Relaxed structures: amorphous Hf78Si22 oxynitride with 50% N

A learned potential made each cell by melting and quenching, and DFT then relaxed it at 0 K.

A cell of the glass, with its volume free (Hf31N32O32Si9), relaxed in r2SCAN+rVV10:
104
Lattice="10.9891 0 0 0 10.9891 0 0 0 10.9891" pbc="T T T"
Hf 3.14 2.812 0.094
N 4.878 1.797 0.379
Hf 6.13 6.019 0.389
N 4.231 9.926 0.435
O 8.703 10.039 0.51
O 1.151 2.289 0.626
N 1.267 5.122 0.65
N 9.474 3.805 0.834
O 4.191 6.183 0.771
O 10.418 7.477 0.878
N 6.313 7.996 1.128
Hf 8.43 8.149 1.373
N 1.206 10.927 1.533
N 7.523 2.042 1.598
Hf 10.21 5.579 1.582
Si 5.401 9.319 1.583
O 6.397 4.573 1.753
Hf 2.476 9.424 1.788
Hf 2.808 5.533 1.894
O 1.87 7.505 1.979
N 10.004 1.418 2.057
Si 0.673 1.454 2.055
Si 9.004 2.778 2.101
N 3.411 3.482 2.115
O 6.284 10.555 2.194
Hf 5.6 2.613 2.285
O 8.476 6.286 2.438
Hf 8.375 0.127 2.522
O 4.32 9.228 2.895
N 8.642 9.167 3.155
N 1.397 1.882 3.534
O 0.094 5.732 3.543
Si 2.986 2.541 3.556
N 8.908 3.573 3.595
Hf 7.296 5.093 3.711
N 4.342 1.458 3.76
O 1.644 9.442 3.794
O 2.822 6.178 3.912
Hf 1.274 7.419 3.987
N 5.72 3.848 4.186
Hf 5.459 10.616 4.223
O 9.654 0.395 4.395
N 7.193 0.662 4.353
O 5.988 6.528 4.466
Hf 0.629 0.058 4.677
O 3.105 3.568 4.865
Hf 10.254 4.266 4.908
Hf 4.288 5.283 5.082
Hf 8.567 9.554 5.136
N 6.404 9.153 5.459
Hf 8.383 1.84 5.568
O 10.623 9.465 5.627
Hf 5.055 2.478 5.705
N 8.364 4.93 5.693
Si 5.835 7.616 5.733
O 8.865 7.625 5.674
O 10.35 2.627 6.005
O 1.366 7.65 5.976
O 4.259 7.217 6.133
O 4.939 0.293 6.242
O 10.686 5.753 6.438
Si 9.041 6.289 6.493
N 1.287 0.339 6.603
N 6.808 2.46 6.822
N 4.887 4.494 6.908
O 3.504 2.167 7.029
O 6.446 6.762 7.013
N 8.814 0.555 7.091
Si 1.058 6.49 7.094
N 2.378 5.524 7.183
Hf 0.71 9.36 7.316
Hf 6.953 4.497 7.533
Hf 3.357 0.297 7.615
Hf 6.651 0.165 7.677
Hf 10.685 1.394 7.736
Hf 2.58 3.66 7.89
O 2.683 9.368 7.893
Hf 4.267 6.224 8.096
N 8.573 6.279 8.066
O 0.544 7.443 8.335
N 7.677 9.47 8.406
N 0.814 2.999 8.505
Hf 7.114 7.625 8.817
O 5.106 7.992 8.855
N 10.888 10.331 8.892
N 4.933 10.835 8.932
N 8.09 4.035 9.312
O 5.849 5.583 9.305
O 7.314 0.949 9.465
O 2.855 6.975 9.544
O 3.459 4.064 9.599
Si 8.849 5.581 9.574
Hf 3.543 8.881 9.646
Hf 8.912 10.581 9.561
N 2.779 0.871 9.848
N 9.965 1.566 9.912
N 10.47 5.547 9.978
Hf 0.015 3.592 10.312
Hf 0.933 0.236 10.501
Si 4.42 0.433 10.462
Hf 8.121 2.426 10.515
Hf 0.929 6.949 10.45
N 8.004 6.727 10.568
O 1.719 9.073 10.738

A cell of the glass, with its volume free (Hf30N30O31Si8), relaxed in r2SCAN+rVV10:
99
Lattice="10.7207 0 0 0 10.7207 0 0 0 10.7207" pbc="T T T"
O 0.176 9.677 0.036
Hf 4.746 6.134 0.266
Hf 2.375 8.506 0.469
Hf 0.184 3.474 1.15
O 4.994 4.387 1.104
N 6.199 7.483 1.067
N 5.398 10.51 1.087
Hf 1.029 0.404 1.182
N 9.544 1.451 1.163
Hf 7.311 0.706 1.354
O 9.057 8.511 1.486
N 3.459 7.086 1.634
O 3.649 1.751 1.714
Hf 7.961 6.747 1.909
O 0.927 7.698 1.953
O 2.493 9.95 1.989
O 6.877 2.644 2.129
Si 10.313 8.446 2.545
Hf 4.802 3.163 2.559
O 0.889 1.918 2.674
N 0.698 4.665 2.738
O 8.29 4.871 2.671
Hf 4.981 7.795 2.889
O 10.693 10.01 2.873
Hf 2.154 6.195 3.032
N 7.992 0.137 3.22
Hf 3.727 0.174 3.307
Si 7.528 3.546 3.339
Hf 9.75 1.067 3.482
N 3.422 4.453 3.451
N 9.465 7.296 3.501
O 6.209 6.432 3.566
O 5.453 1.246 3.944
O 8.93 2.956 3.973
Hf 1.84 3.207 3.982
Hf 10.039 5.12 4.199
N 4.909 9.386 4.175
N 6.186 3.751 4.42
N 3.628 7.006 4.43
O 2.394 9.825 4.596
N 3.066 1.709 4.658
Hf 6.715 10.263 4.662
O 1.039 6.326 4.812
Hf 4.841 5.361 4.9
Si 8.927 7.579 5.099
O 0.017 1.107 5.35
N 0.536 3.843 5.428
N 7.566 8.538 5.415
N 8.67 5.958 5.597
Hf 4.949 2.167 5.724
Hf 3.397 8.531 5.717
O 10.152 8.429 5.795
Hf 1.884 0.518 6
N 3.597 4.199 6.397
N 6.467 0.496 6.5
Hf 1.627 5.304 6.506
Hf 7.666 4.522 6.646
O 3.918 0.478 6.735
O 8.537 2.66 6.742
N 5.887 5.793 6.734
Hf 10.543 2.547 7.043
Hf 6.699 7.627 7.005
O 5.058 8.87 7.019
O 2.971 7.01 7.246
Si 0.241 8.335 7.182
N 1.575 9.424 7.171
N 6.091 3.012 7.45
Si 5.206 10.493 7.43
O 0.346 6.725 7.546
N 1.508 1.557 7.781
N 0.687 4.188 8.01
Hf 4.85 4.447 8.046
Hf 7.38 1.552 8.093
N 8.511 5.248 8.307
O 10.09 9.029 8.406
N 9.618 1.307 8.815
Hf 0.833 10.642 8.845
Si 2.982 7.053 8.884
N 7.343 7.885 8.94
N 5.504 0.087 9.027
Hf 2.02 3.312 9.337
O 3.418 5.465 9.274
Hf 10.468 5.473 9.334
Si 7.651 6.183 9.404
O 3.974 2.778 9.452
O 6.158 5.489 9.588
O 1.55 7.332 9.68
N 4.091 7.962 9.797
O 7.442 1.918 10.191
Hf 9.087 8.644 10.157
N 2.493 10.516 10.191
Si 9.111 2.037 10.283
Hf 5.895 9.089 10.317
O 9.482 3.659 10.397
Hf 4.136 0.96 10.46
N 1.172 4.674 10.614
O 7.769 10.015 10.601
O 1.24 2.04 10.703
N 8.823 6.497 10.661

A cell of the glass, with its volume free (Hf29N30O29Si8), relaxed in r2SCAN+rVV10:
96
Lattice="10.6683 0 0 0 10.6683 0 0 0 10.6683" pbc="T T T"
N 7.378 3.24 0.049
Hf 8.004 9.76 0.006
O 10.48 6.691 0.224
Hf 3.088 1.739 0.382
O 2.688 5.918 0.371
N 9.598 1.733 0.532
N 9.971 9.426 0.533
N 7.829 5.873 0.614
O 1.776 3.288 0.708
O 10.161 4.376 0.782
Si 3.214 8.884 0.884
O 3.833 10.44 0.87
N 6.698 0.631 0.952
O 5.107 5.334 1.052
Si 9.44 5.832 1.147
O 1.211 0.74 1.385
O 7.081 8.699 1.352
O 4.557 8.13 1.519
Hf 6.316 6.829 1.672
Hf 7.86 2.177 1.786
Hf 0.248 2.624 1.893
O 4.015 2.468 2.002
N 1.976 8.816 1.978
Hf 5.597 9.943 2.068
Hf 0.161 9.932 2.359
Hf 4.727 4.131 2.637
O 9.559 6.132 2.76
N 9.22 3.255 3.064
N 9.197 0.389 3.155
N 6.443 3.194 3.195
N 6.336 6.09 3.516
Si 2.22 8.196 3.537
N 1.984 6.501 3.598
O 0.904 2.056 3.785
Hf 8.023 4.759 3.905
N 6.221 9.292 3.854
O 3.25 4.1 4.2
N 0.725 8.784 4.278
O 3.549 8.748 4.363
Hf 0.024 6.755 4.48
Hf 8.06 9.965 4.462
O 8.766 7.981 4.621
Hf 9.478 2.069 4.776
Si 2.73 5.588 4.81
N 4.346 1.161 5.042
Hf 2.565 2.124 5.028
Hf 5.56 7.519 4.959
Hf 6.109 2.379 5.099
O 9.431 5.483 5.387
O 4.113 6.228 5.367
N 7.563 1.052 5.457
N 7.823 3.64 5.576
O 9.807 0.103 5.948
N 1.485 5.633 6.019
Hf 3.743 10.09 6.031
N 1.865 0.445 6.144
O 10.593 2.967 6.239
Si 8.479 7.72 6.239
Hf 0.588 9.424 6.316
O 5.396 3.654 6.549
N 7.051 6.817 6.55
O 5.244 8.801 6.552
O 7.858 9.253 6.628
O 2.68 2.951 6.896
N 10.018 7.664 6.912
N 2.419 8.159 7.096
Hf 7.069 4.788 7.153
Hf 10.405 4.936 7.243
Hf 8.219 0.552 7.399
Si 2.117 6.494 7.424
Hf 1.035 1.914 7.68
Hf 4.16 3.748 8.075
O 3.669 10.201 8.136
O 7.475 2.313 8.208
Hf 6.429 8.571 8.162
N 3.308 5.589 8.269
N 9.863 1.093 8.536
N 0.807 6.267 8.548
Si 2.53 9.118 8.53
N 8.562 4.853 8.637
N 0.843 9.471 8.707
N 0.424 3.611 8.77
N 6.906 10.477 8.919
N 5.862 4.933 9.033
Hf 10.274 7.856 9.143
O 8.282 8.272 9.223
O 1.869 1.252 9.445
Hf 9.229 2.879 9.482
N 4.38 2.385 9.611
O 5.59 7.738 9.717
Hf 6.246 1.667 9.764
Hf 4.306 6.233 9.937
Si 7.308 4.822 9.975
O 2.985 8.389 9.99
Hf 0.238 0.306 10.157
Hf 1.141 5.054 10.262

A cell of the glass, with its volume free (Hf31N32O32Si9), relaxed in r2SCAN+rVV10:
104
Lattice="11.0487 0 0 0 11.0487 0 0 0 11.0487" pbc="T T T"
O 2.129 1.424 0.106
Si 5.06 4.463 0.112
Hf 2.1 6.882 0.126
O 8.303 3.36 0.392
N 9.422 9.372 0.438
N 0.517 5.618 0.453
Hf 10.186 7.377 0.451
O 6.509 9.161 0.458
O 10.191 0.791 1.144
Hf 7.621 5.34 1.098
Hf 6.315 0.217 1.152
Si 7.966 8.941 1.214
N 10.721 3.281 1.636
O 8.117 7.349 1.615
Hf 1.095 1.676 1.735
N 5.384 4.87 1.736
N 0.445 8.102 1.969
O 6.75 1.931 2.137
O 2.379 3.424 2.122
Hf 8.855 2.343 2.177
Hf 0.992 4.784 2.225
N 2.641 6.451 2.209
Hf 10.491 10.034 2.41
O 7.884 10.138 2.368
N 1.216 10.87 2.539
Si 4.312 5.981 2.614
O 5.115 7.39 2.711
O 5.329 10.579 2.897
N 8.127 4.161 3.002
Si 1.691 7.733 3.111
Hf 5.968 3.62 3.468
N 4.242 1.903 3.825
N 2.667 8.988 3.79
N 9.504 1.324 3.861
O 1.406 1.893 4.023
N 4.272 4.965 3.96
Hf 4.624 8.759 4.075
Hf 2.456 0.074 4.195
Si 5.224 0.587 4.213
Hf 2.878 3.385 4.198
N 0.635 4.429 4.23
O 10.118 9.721 4.48
Si 8.374 4.907 4.59
O 6.809 5.448 4.64
N 0.94 7.239 4.575
O 9.565 6.039 4.733
O 6.705 0.979 4.754
Hf 10.7 2.689 4.903
Si 0.15 5.839 5.043
Hf 8.509 11.028 5.032
N 4.38 10.586 5.249
O 5.753 3.452 5.579
N 8.905 3.673 5.71
Hf 0.591 8.925 5.788
Hf 4.951 5.36 5.95
N 4.697 7.709 5.879
O 3.048 4.173 5.997
N 1.644 10.821 6.055
O 0.668 5.534 6.591
O 7.739 9.345 6.572
Hf 7.212 2.598 6.652
N 8.4 0.923 6.806
N 0.398 2.65 6.796
Hf 3.538 9.688 6.954
N 10.283 8.272 7.139
O 6.466 5.96 7.228
Hf 6.217 7.995 7.284
N 1.912 8.462 7.516
Hf 1.259 1.034 7.728
Hf 2.056 4.141 7.724
Hf 9.859 3.686 7.76
Si 8.854 8.783 7.796
O 9.512 5.706 7.913
O 4.191 4.902 7.967
O 6.084 1.684 8.219
Hf 0.243 6.763 8.207
N 5.391 9.748 8.191
N 7.853 3.657 8.326
Hf 7.114 11.013 8.282
N 2.604 2.378 8.43
O 2.97 10.839 8.59
N 7.804 7.831 8.695
O 8.978 10.159 8.708
Hf 7.737 5.791 8.88
O 0.337 4.491 8.982
O 2.284 6.13 8.956
O 4.934 7.281 8.998
Si 3.922 6.034 9.059
O 0.368 10.998 9.234
Hf 1.61 9.358 9.365
O 10.016 2.313 9.56
Hf 3.625 1.473 9.946
Hf 6.94 2.756 9.923
N 0.422 7.821 9.979
Hf 4.938 9.101 10.149
Hf 9.63 0.294 10.277
N 7.531 0.715 10.376
N 6.467 5.022 10.4
N 3.062 8.633 10.633
N 4.944 2.859 10.685
O 3.836 5.526 10.67
N 9.047 5.749 10.723
Hf 10.303 4.088 10.775
O 4.775 11.011 10.909

A cell of the glass, with its volume free (Hf31N32O32Si9), relaxed in r2SCAN+rVV10:
104
Lattice="10.8067 0 0 0 10.8067 0 0 0 10.8067" pbc="T T T"
O 8.654 7.096 0.267
O 1.079 7.571 0.328
Hf 8.121 10.748 0.447
O 3.785 9.091 0.637
N 9.333 4.181 0.706
N 0.896 2.681 0.948
N 3.979 1.092 1.101
N 6.879 1.743 1.144
Hf 0.045 9.385 1.231
N 4.161 4.358 1.269
Hf 8.014 5.661 1.421
O 6.684 9.739 1.585
N 1.114 5.208 1.762
Si 1.227 6.865 1.795
O 5.578 6.47 1.873
N 9.445 10.581 2.008
Hf 2.048 1.273 2.065
Si 3.129 9.035 2.143
N 1.776 10.045 2.16
Hf 5.453 0.327 2.368
Hf 10.428 3.52 2.403
O 2.642 7.45 2.411
N 6.874 4.246 2.513
Si 5.321 4.85 2.453
O 0.031 7.736 2.578
Si 7.102 2.616 2.675
O 7.916 7.347 2.688
O 9.385 5.232 3.111
Hf 2.642 4.517 3.153
Hf 6.278 8.306 3.184
Si 9.624 0.805 3.34
N 0.353 1.498 3.349
N 8.694 2.363 3.311
N 4.315 9.48 3.287
N 5.951 1.875 3.761
N 2.717 2.446 3.807
N 4.624 4.46 3.946
Hf 9.437 7.14 4.008
O 6.488 10.086 4.269
N 0.552 3.907 4.352
Si 1.151 2.272 4.643
N 2.627 5.962 4.694
N 9.128 0.145 4.763
O 5.711 7.223 4.818
Hf 9.163 4.229 5.026
O 8.44 8.436 5.13
Hf 7.467 1.152 5.213
O 8.146 5.891 5.245
O 0.093 6.6 5.211
Hf 4.409 2.527 5.25
Hf 1.851 7.789 5.446
Hf 4.745 9.946 5.462
Hf 4.482 5.621 5.613
O 3.359 0.633 5.69
N 0.654 9.442 5.728
Hf 1.266 4.965 6.043
O 8.348 2.77 6.082
N 0.802 1.734 6.218
O 5.685 0.982 6.318
Hf 9.51 9.798 6.348
O 5.636 3.879 6.372
N 3.39 8.739 6.414
Hf 7.261 7.298 6.464
N 3.016 3.881 6.567
N 10.2 4.406 6.835
Hf 1.813 10.584 6.831
O 6.11 9.075 6.928
O 8.2 0.501 7.189
O 1.721 6.676 7.16
O 5.416 6.379 7.31
Hf 9.997 2.215 7.456
O 8.714 8.397 7.587
O 10.659 0.139 7.972
N 7.863 6.005 8.023
Hf 6.397 4.404 8.195
Si 9.366 5.197 8.151
Hf 4.612 8.305 8.215
Hf 6.333 0.403 8.256
Hf 2.668 3.517 8.565
O 8.615 3.688 8.627
N 1.671 9.281 8.764
N 4.512 10.292 8.763
N 0.529 2.868 9.097
Hf 1.5 7.147 9.101
N 6.345 2.255 9.169
O 4.519 4.355 9.222
N 10.457 6.001 9.159
Si 0.257 10.075 9.342
O 3.373 1.94 9.534
O 3.533 7.105 9.455
Hf 8.092 7.962 9.464
O 2.109 5.108 9.631
O 7.274 9.97 9.594
O 6.051 7.531 9.678
N 9.761 9.413 10.201
Hf 3.201 10.599 10.233
O 9.388 1.511 10.386
Si 0.261 1.812 10.435
N 1.014 0.291 10.541
Hf 7.91 3.074 10.482
Hf 0.375 4.621 10.543
N 6.648 4.755 10.526
Hf 4.922 6.004 10.611
Hf 4.87 2.724 10.773

A cell of the glass, with its volume free (Hf31N32O32Si9), relaxed in r2SCAN+rVV10:
104
Lattice="11.048 0 0 0 11.048 0 0 0 11.048" pbc="T T T"
Hf 7.184 9.414 0.055
N 0.594 9.074 0.209
N 5.226 9.078 0.291
O 3.258 3.76 0.554
Si 8.251 3.82 0.597
N 9.971 3.461 0.714
Si 8.28 6.717 0.709
Hf 0.824 7.018 0.763
Si 6.87 1.036 1.017
Hf 9.785 9.21 1.194
O 7.841 2.351 1.321
Hf 1.438 10.668 1.278
O 2.712 7.291 1.444
N 1.196 1.778 1.481
N 7.993 5.256 1.502
O 1.323 5.215 1.605
N 8.064 8.14 1.555
N 7.981 10.875 1.642
Hf 3.588 5.433 1.678
Hf 9.697 1.198 1.803
O 5.446 4.115 1.763
Hf 4.271 8.479 1.932
N 5.601 1.113 2.081
Hf 0.525 3.508 2.283
N 2.87 9.898 2.344
O 10.95 7.912 2.485
N 10.639 10.462 2.643
N 4.997 6.695 2.92
Hf 6.602 5.319 3.044
O 10.013 2.508 3.325
Hf 4.887 2.595 3.332
O 3.418 4.174 3.341
Hf 6.599 10.869 3.474
O 5.312 9.376 3.584
Si 10.878 9.06 3.761
O 3.542 1.275 4.164
O 0.987 3.718 4.269
N 6.472 3.728 4.294
Hf 3.122 10.337 4.274
O 8.167 10.672 4.602
O 7.216 6.57 4.711
O 9.775 8.292 4.71
Hf 5.325 7.523 4.826
N 5.971 1.249 4.875
O 1.643 6.628 4.897
N 1.123 9.433 4.851
Hf 2.553 4.821 5.021
N 3.575 8.518 5.245
Hf 10.434 2.849 5.325
O 10.317 0.543 5.544
Si 6.894 2.589 5.488
O 4.37 5.841 5.562
Si 1.957 8.052 5.615
N 9.918 4.8 5.828
Hf 9.023 6.813 5.773
Si 8.717 0.388 5.913
N 8.466 2.131 5.97
N 3.577 3.341 6.181
Hf 4.479 1.411 6.34
N 2.921 10.992 6.334
O 5.983 9.033 6.374
Hf 0.927 0.025 6.54
O 0.822 2.163 6.725
N 6.173 2.881 7.062
Hf 5.157 4.723 7.104
Hf 4.038 9.382 7.23
N 1.45 5.078 7.304
Si 10.742 5.204 7.31
N 2.047 8.135 7.325
N 8.32 10.513 7.313
O 7.942 7.743 7.361
Si 7.221 9.21 7.472
N 10.196 6.794 7.555
Hf 2.302 3.337 7.769
O 7.294 5.25 7.793
N 4.813 0.179 7.983
O 4.754 6.751 7.967
Hf 7.882 3.305 8.2
Hf 2.693 6.496 8.397
N 0.358 10.475 8.363
N 3.925 4.302 8.72
N 9.891 4.38 8.661
O 9.139 1.779 8.816
Hf 8.768 6.302 8.877
O 6.546 9.192 8.991
Hf 9.572 10.85 9.031
N 3.696 8.862 9.221
O 1.382 2.655 9.514
Hf 1.643 9.251 9.472
Hf 5.259 7.504 9.816
Hf 10.488 2.783 9.934
O 1.538 6.997 9.913
Hf 4.615 10.844 9.916
N 7.307 3.77 10.196
O 9.039 9.376 10.238
O 4.527 1.896 10.373
O 7.339 7.063 10.355
Hf 5.063 3.971 10.519
N 2.521 10.998 10.544
O 6.65 0.389 10.574
O 10.174 0.739 10.915
N 4.589 5.978 10.896
Hf 2.59 2.006 10.952
O 9.772 6.652 10.974
